Relaxed structures: CaI2 on CdI2

In the stack, the two sheets are strained by up to about 3% to share a cell.

The stack (Ca12Cd13I50), relaxed in r2SCAN+rVV10:
75
Lattice="15.4281 0 0 -7.714 13.3611 0 0 0 24.8625" pbc="T T F"
I 8.901 0.342 7.014
I 4.748 1.37 7.013
I 0.593 2.399 7.012
I 11.868 3.427 7.013
I 7.714 4.454 7.014
I 3.559 5.481 7.013
I -0.593 6.51 7.013
I 10.682 7.538 7.013
I 6.526 8.564 7.012
I 2.373 9.591 7.013
I -1.779 10.62 7.013
I -5.933 11.648 7.011
I 5.34 12.675 7.011
Cd 0.001 0 8.72
Cd 11.276 1.029 8.727
Cd 7.122 2.053 8.728
Cd 2.968 3.082 8.726
Cd -1.185 4.112 8.726
Cd 10.088 5.142 8.727
Cd 5.931 6.167 8.727
Cd 1.782 7.195 8.726
Cd -2.374 8.22 8.725
Cd 8.899 9.25 8.725
Cd 4.746 10.279 8.725
Cd 0.592 11.306 8.726
Cd -3.561 12.331 8.725
I 2.366 0.693 10.42
I 13.638 1.705 10.43
I 1.178 4.797 10.446
I 8.317 6.852 10.444
I 4.159 7.874 10.447
I -4.146 9.945 10.431
I 7.127 10.957 10.415
I 2.968 11.981 10.443
I -1.188 13.026 10.446
I 9.493 2.738 10.453
I 5.338 3.772 10.45
I -2.967 5.825 10.451
I 0.002 8.909 10.453
I 2.888 0.163 14.323
I 10.595 0.178 14.3
I -0.967 2.404 14.313
I 6.742 2.394 14.293
I 2.887 4.623 14.297
I 10.594 4.625 14.292
I -0.975 6.85 14.291
I 6.73 6.85 14.299
I -4.84 9.07 14.312
I 2.877 9.082 14.296
I -0.975 11.298 14.297
I 6.733 11.309 14.328
Ca 0.31 0.17 16.09
Ca 8.024 0.17 16.087
Ca 4.168 2.397 16.088
Ca 11.881 2.397 16.088
Ca 0.31 4.624 16.088
Ca 8.024 4.623 16.087
Ca -3.547 6.85 16.088
Ca 4.167 6.85 16.088
Ca 0.31 9.078 16.087
Ca 8.024 9.077 16.089
Ca -3.547 11.304 16.089
Ca 4.167 11.304 16.089
I 5.453 0.17 17.874
I 13.166 0.171 17.874
I 1.596 2.397 17.874
I 9.309 2.397 17.874
I -2.261 4.624 17.874
I 5.453 4.624 17.874
I 9.309 6.85 17.874
I 1.595 6.851 17.874
I -2.261 9.077 17.874
I 5.452 9.077 17.874
I -6.118 11.304 17.874
I 1.596 11.305 17.874
